Relaxed surfaces of ZnNi3N (Pm-3m)

Miller indices refer to the conventional cell with roughly a = 3.7 Å. A slab's termination, or an adsorbate's site, needn't be the most stable one. Unless it was free, the lattice is the bulk crystal's, which may come from another functional.

A (100) slab (2 N, 6 Ni and 2 Zn atoms), relaxed in RPBE with the first 5 atoms held:
10
Lattice="3.7996 0 0 0 3.7996 0 0 0 19.6794" pbc="T T F"
Zn 0 0 5.693
Ni 1.9 1.9 5.799
Ni 1.9 0 7.64
Ni 0 1.9 7.64
N 1.9 1.9 7.64
Zn 0 0 9.54
Ni 1.9 1.9 9.544
Ni 1.9 0 11.328
Ni 0 1.9 11.328
N 1.9 1.9 11.491

A (100) slab with O added as an adsorbate (4 N, 12 Ni, 1 O and 4 Zn atoms), relaxed in RPBE with the first 10 atoms held:
21
Lattice="3.7996 3.7996 0 -3.7996 3.7996 0 0 0 19.6794" pbc="T T F"
N -1.9 1.9 5.692
N 1.9 1.9 5.692
Ni 0 1.9 5.855
Ni -1.9 3.8 5.855
Ni 1.9 3.8 5.855
Ni 0 5.699 5.855
Zn 0 0 7.64
Ni -1.9 1.9 7.64
Ni 1.9 1.9 7.64
Zn 0 3.8 7.64
Ni 0 5.699 9.351
Ni -1.9 3.8 9.5
Ni 1.9 3.8 9.5
N -1.872 1.9 9.556
N 1.872 1.9 9.556
Ni 0 1.9 9.909
Ni -1.699 5.699 11.401
Ni 1.699 5.699 11.401
Zn 0 0.075 11.583
Zn 0 3.724 11.583
O 0 5.699 12.418

A (100) slab (4 N, 12 Ni and 4 Zn atoms), relaxed in RPBE with the first 10 atoms held:
20
Lattice="3.7996 3.7996 0 -3.7996 3.7996 0 0 0 19.6794" pbc="T T F"
N -1.9 1.9 5.692
N 1.9 1.9 5.692
Ni 0 1.9 5.855
Ni -1.9 3.8 5.855
Ni 1.9 3.8 5.855
Ni 0 5.699 5.855
Zn 0 0 7.64
Ni -1.9 1.9 7.64
Ni 1.9 1.9 7.64
Zn 0 3.8 7.64
Ni 0 1.9 9.523
Ni -1.9 3.8 9.519
Ni 1.9 3.8 9.519
Ni 0 5.699 9.516
N -1.899 1.9 9.556
N 1.899 1.9 9.556
Ni -1.89 5.699 11.387
Ni 1.89 5.699 11.387
Zn 0 0.002 11.488
Zn 0 3.798 11.488

A (100) slab with CO added as an adsorbate (1 C, 4 N, 12 Ni, 1 O and 4 Zn atoms), relaxed in RPBE with the first 10 atoms held:
22
Lattice="3.7996 3.7996 0 -3.7996 3.7996 0 0 0 19.6794" pbc="T T F"
N -1.9 1.9 5.692
N 1.9 1.9 5.692
Ni 0 1.9 5.855
Ni -1.9 3.8 5.855
Ni 1.9 3.8 5.855
Ni 0 5.699 5.855
Zn 0 0 7.64
Ni -1.9 1.9 7.64
Ni 1.9 1.9 7.64
Zn 0 3.8 7.64
N -1.9 1.9 9.543
Ni 0.001 1.9 9.541
Ni -1.9 3.8 9.541
Ni 1.9 3.799 9.541
Ni -0.001 5.699 9.541
N 1.9 1.9 9.552
Zn 0 0 11.358
Ni -1.9 1.9 11.36
Zn 0 3.8 11.358
Ni 1.9 1.9 11.478
C 1.9 1.9 13.237
O -1.898 5.699 14.398
